Relaxed point defects in CaAsRb (P4/nmm)

Each is one defect in a periodic cell, named by the atoms that it adds and removes. Nearby atoms may have rearranged, and its site needn't be the most stable one. Unless it was free, the lattice is the bulk crystal's, which may come from another functional.

Ge in place of one As atom (As15Ca16GeRb16, charge +3), relaxed in r2SCAN+rVV10:
48
Lattice="0 10.2298 -7.8849 10.2298 0 -7.8849 -10.2298 0 -7.8849" pbc="T T T"
Rb -1.486 8.743 -20.789
Rb 1.136 6.688 -18.811
As -1.506 3.959 -17.362
As -6.27 8.723 -17.362
As -1.252 8.977 -17.321
As 3.824 8.874 -17.221
Ca 0.849 4.368 -15.937
Ca -1.427 6.513 -15.756
Ca -3.716 8.803 -15.756
Ca 1.255 8.986 -15.769
Ca 6.386 8.966 -15.769
Ca 3.735 6.419 -15.626
Ge 1.828 1.826 -15.141
As 6.346 6.346 -14.384
As -3.877 6.353 -14.187
As 1.143 6.55 -14.196
Rb 3.797 9.02 -12.856
Rb 3.897 3.898 -12.795
Rb -1.436 4.047 -12.769
Rb -6.184 8.794 -12.768
Rb -6.423 3.805 -12.732
Rb -1.198 9.031 -12.726
Rb -3.542 1.134 -10.927
Rb 6.315 6.314 -10.896
Rb 1.301 1.302 -10.839
Rb 6.313 1.35 -10.802
Rb 1.35 6.314 -10.802
Rb -3.659 6.571 -10.741
As 3.781 3.782 -9.354
As -1.355 3.825 -9.336
As -1.174 9.056 -9.218
As -6.849 3.382 -8.634
Ca -5.86 0.849 -8.054
Ca 8.876 1.44 -7.982
Ca 1.439 8.876 -7.984
Ca -1.245 1.255 -7.884
Ca 3.84 1.255 -7.878
Ca 1.255 3.841 -7.877
Ca 6.309 3.853 -7.861
Ca 3.853 6.309 -7.86
Ca -1.264 6.387 -7.883
Ca -3.811 3.735 -7.741
As 1.301 1.301 -6.413
As 6.433 1.289 -6.418
As 1.289 6.434 -6.418
As -3.68 1.143 -6.311
Rb -1.211 3.797 -4.973
Rb 1.217 1.222 -2.997

Ge in place of one As atom (As15Ca16GeRb16, charge +2, atomic moments summing to 0.4 μB), loosely relaxed in r2SCAN+rVV10:
48
Lattice="0 10.2298 -7.8849 10.2298 0 -7.8849 -10.2298 0 -7.8849" pbc="T T T"
Rb -1.484 8.744 -20.792
Rb 1.146 6.633 -18.785
As -1.477 3.956 -17.349
As -6.272 8.752 -17.349
As -1.242 8.988 -17.337
As 3.828 8.877 -17.229
Ca 0.879 4.272 -15.849
Ca -1.4 6.511 -15.78
Ca -3.719 8.83 -15.78
Ca 1.265 9.002 -15.777
Ca 6.389 8.961 -15.779
Ca 3.74 6.387 -15.639
Ge 1.726 1.725 -14.898
As 6.356 6.357 -14.377
As -3.862 6.368 -14.202
As 1.152 6.561 -14.22
Rb 3.849 3.848 -12.856
Rb 3.799 9.025 -12.856
Rb -1.407 4.031 -12.785
Rb -6.201 8.825 -12.784
Rb -6.425 3.804 -12.703
Rb -1.177 9.053 -12.746
Rb -3.595 1.144 -10.901
Rb 1.296 1.298 -10.9
Rb 6.276 6.275 -10.907
Rb 6.334 1.36 -10.819
Rb 1.361 6.334 -10.819
Rb -3.658 6.573 -10.756
As 3.796 3.796 -9.367
As -1.352 3.828 -9.344
As -1.21 9.02 -9.264
As -6.814 3.417 -8.693
Ca -5.957 0.879 -7.967
Ca 8.9 1.404 -7.999
Ca 1.404 8.9 -8.001
Ca -1.229 1.265 -7.891
Ca 3.844 1.265 -7.891
Ca 1.265 3.844 -7.889
Ca 6.33 3.857 -7.859
Ca 3.857 6.33 -7.858
Ca -1.268 6.389 -7.894
Ca -3.843 3.74 -7.755
As 1.315 1.315 -6.4
As 6.439 1.288 -6.423
As 1.288 6.44 -6.424
As -3.67 1.153 -6.335
Rb -1.207 3.8 -4.972
Rb 1.278 1.281 -2.92
